Relaxed crystal structures

KYCl4 (P2/c), relaxed in r2SCAN0:
{"group": "P2/c", "cell": {"a": 7.029, "b": 7.867, "c": 6.983, "beta": 93.43}, "sites": [["K", "2e", 0, 0.1702, 0.25], ["Y", "2f", 0.5, 0.654, 0.25], ["Cl", "4g", 0.2574, 0.1298, 0.6175], ["Cl", "4g", 0.2965, 0.4043, 0.0561]]}

NaYCl4 (P2/c), relaxed in r2SCAN0:
{"group": "P2/c", "cell": {"a": 6.338, "b": 7.637, "c": 6.783, "beta": 91.88}, "sites": [["Na", "2e", 0, 0.1441, 0.25], ["Y", "2f", 0.5, 0.6581, 0.25], ["Cl", "4g", 0.244, 0.1216, 0.5904], ["Cl", "4g", 0.2738, 0.3948, 0.0696]]}

RbYCl4 (P2/c), relaxed in r2SCAN0:
{"group": "P2/c", "cell": {"a": 7.383, "b": 7.967, "c": 7.031, "beta": 93.73}, "sites": [["Rb", "2e", 0, 0.1805, 0.25], ["Y", "2f", 0.5, 0.6527, 0.25], ["Cl", "4g", 0.2639, 0.1336, 0.6294], ["Cl", "4g", 0.306, 0.4086, 0.0529]]}

LuYCl6 (C2), relaxed in r2SCAN0:
{"group": "C2", "cell": {"a": 6.837, "b": 11.813, "c": 6.581, "beta": 109.72}, "sites": [["Y", "2a", 0, 0.1667, 0], ["Lu", "2a", 0, 0.8337, 0], ["Cl", "4c", 0.2085, 0.9974, 0.2383], ["Cl", "4c", 0.2451, 0.1841, 0.7649], ["Cl", "4c", 0.2371, 0.8191, 0.7655]]}

LuYCl6 (Fm-3m), relaxed in r2SCAN0:
{"group": "Fm-3m", "cell": {"a": 10.414}, "sites": [["Y", "4a", 0, 0, 0], ["Lu", "4b", 0.5, 0.5, 0.5], ["Cl", "24e", 0.2523, 0, 0]]}

RbYCl4 (P-1), relaxed in r2SCAN0:
{"group": "P-1", "cell": {"a": 7.039, "b": 7.381, "c": 7.674, "alpha": 92.41, "beta": 93.19, "gamma": 94.98}, "sites": [["Rb", "2i", 0.2154, 0.4851, 0.3082], ["Y", "2i", 0.2449, 0.0235, 0.8446], ["Cl", "2i", 0.0423, 0.7849, 0.0443], ["Cl", "2i", 0.1241, 0.8116, 0.5848], ["Cl", "2i", 0.3557, 0.3092, 0.6897], ["Cl", "2i", 0.4345, 0.1464, 0.1506]]}

Rb3YCl6 (R-3), relaxed in r2SCAN0:
{"group": "R-3", "cell": {"a": 8.1, "c": 18.638}, "sites": [["Rb", "3a", 0, 0, 0], ["Rb", "6c", 0, 0, 0.2716], ["Y", "3b", 0, 0, 0.5], ["Cl", "18f", 0.0411, 0.2822, 0.5829]]}

LuYCl6 (R3), relaxed in r2SCAN0:
{"group": "R3", "cell": {"a": 6.822, "c": 18.578}, "sites": [["Y", "3a", 0, 0, 0.3333], ["Lu", "3a", 0, 0, 0.6668], ["Cl", "9b", 0.3685, 0.0054, 0.0788], ["Cl", "9b", 0.6364, 0.0056, 0.9212]]}

LuYCl6 (P312), relaxed in r2SCAN0:
{"group": "P312", "cell": {"a": 6.812, "c": 6.313}, "sites": [["Y", "1c", "1/3", "2/3", 0], ["Lu", "1e", "2/3", "1/3", 0], ["Cl", "6l", 0.3676, 0.0055, 0.2317]]}

LuYCl6 (Amm2), relaxed in r2SCAN0:
{"group": "Amm2", "cell": {"a": 8.505, "b": 3.739, "c": 12.344}, "sites": [["Y", "2a", 0, 0, 0.244], ["Lu", "2b", 0.5, 0, 0.758], ["Cl", "2a", 0, 0, 0.5931], ["Cl", "2b", 0.5, 0, 0.4049], ["Cl", "4c", 0.3203, 0, 0.1542], ["Cl", "4c", 0.1833, 0, 0.8488]]}

LuYCl6 (R-3), relaxed in r2SCAN0:
{"group": "R-3", "cell": {"a": 6.515, "c": 18.053}, "sites": [["Y", "3a", 0, 0, 0], ["Lu", "3b", 0, 0, 0.5], ["Cl", "18f", 0.3264, 0.3374, 0.0842]]}
